Relaxed crystal structures

Nb2Cr2C3 (P4/mmm), relaxed in r2SCAN:
{"group": "P4/mmm", "cell": {"a": 6.183, "c": 4.232}, "sites": [["Nb", "1a", 0, 0, 0], ["Nb", "1c", 0.5, 0.5, 0], ["Nb", "2f", 0, 0.5, 0], ["Cr", "4k", 0.2361, 0.2361, 0.5], ["C", "2e", 0, 0.5, 0.5], ["C", "4j", 0.251, 0.251, 0]]}

Nb2Cr2C3 (P4/mmm), relaxed in PBEsol:
{"group": "P4/mmm", "cell": {"a": 4.297, "c": 4.126}, "sites": [["Nb", "1a", 0, 0, 0], ["Nb", "1c", 0.5, 0.5, 0], ["Cr", "2e", 0, 0.5, 0.5], ["C", "1b", 0, 0, 0.5], ["C", "2f", 0, 0.5, 0]]}

Y2Co2SiC (Immm), relaxed in r2SCAN:
{"group": "Immm", "cell": {"a": 3.781, "b": 6.089, "c": 8.601}, "sites": [["Y", "4i", 0, 0, 0.3074], ["Co", "4g", 0, 0.2085, 0], ["Si", "2b", 0, 0.5, 0.5], ["C", "2d", 0.5, 0, 0.5]]}

Ho2Ta2C3 (C2/m), relaxed in r2SCAN:
{"group": "C2/m", "cell": {"a": 11.615, "b": 3.373, "c": 5.748, "beta": 108.12}, "sites": [["Ho", "4i", 0.3884, 0, 0.1636], ["Ta", "4i", 0.1471, 0, 0.3356], ["C", "2a", 0, 0, 0], ["C", "4i", 0.2545, 0, 0.7309]]}
